Relaxed structures from a DFT study of gaseous IrMeCl; name: chloro(methyl)iridium

They can include metastable forms and fragments. An ion may have rearranged or come apart. Learned potentials proposed many of the starting structures.

The neutral form of IrMeCl (1 C, 1 Cl, 3 H and 1 Ir atoms, doublet), relaxed in ωB97X-D3(BJ):
6
pbc="F F F"
Ir 0.647 -0.041 1.089
C -0.214 0.332 -0.615
H -1.295 0.477 -0.625
H 0.118 -0.223 -1.494
H 0.292 1.347 -0.611
Cl 0.453 -1.891 2.256

The cation of IrMeCl (1 C, 1 Cl, 3 H and 1 Ir atoms, charge +1, triplet), relaxed in ωB97X-D3(BJ):
6
pbc="F F F"
Ir 1.072 -0.129 0.931
C -0.154 0.359 -0.539
H -1.208 0.151 -0.372
H 0.236 -0.189 -1.409
H 0.029 1.448 -0.605
Cl 0.025 -1.64 1.993

The anion of IrMeCl (1 C, 1 Cl, 3 H and 1 Ir atoms, charge -1, singlet), relaxed in ωB97X-D3(BJ):
6
pbc="F F F"
Ir -0.032 -0.485 0.604
C -0.062 0.4 -0.991
H 0.189 1.444 -1.234
H -0.371 -0.132 -1.913
H 0.438 0.865 1.167
Cl -0.162 -2.092 2.366
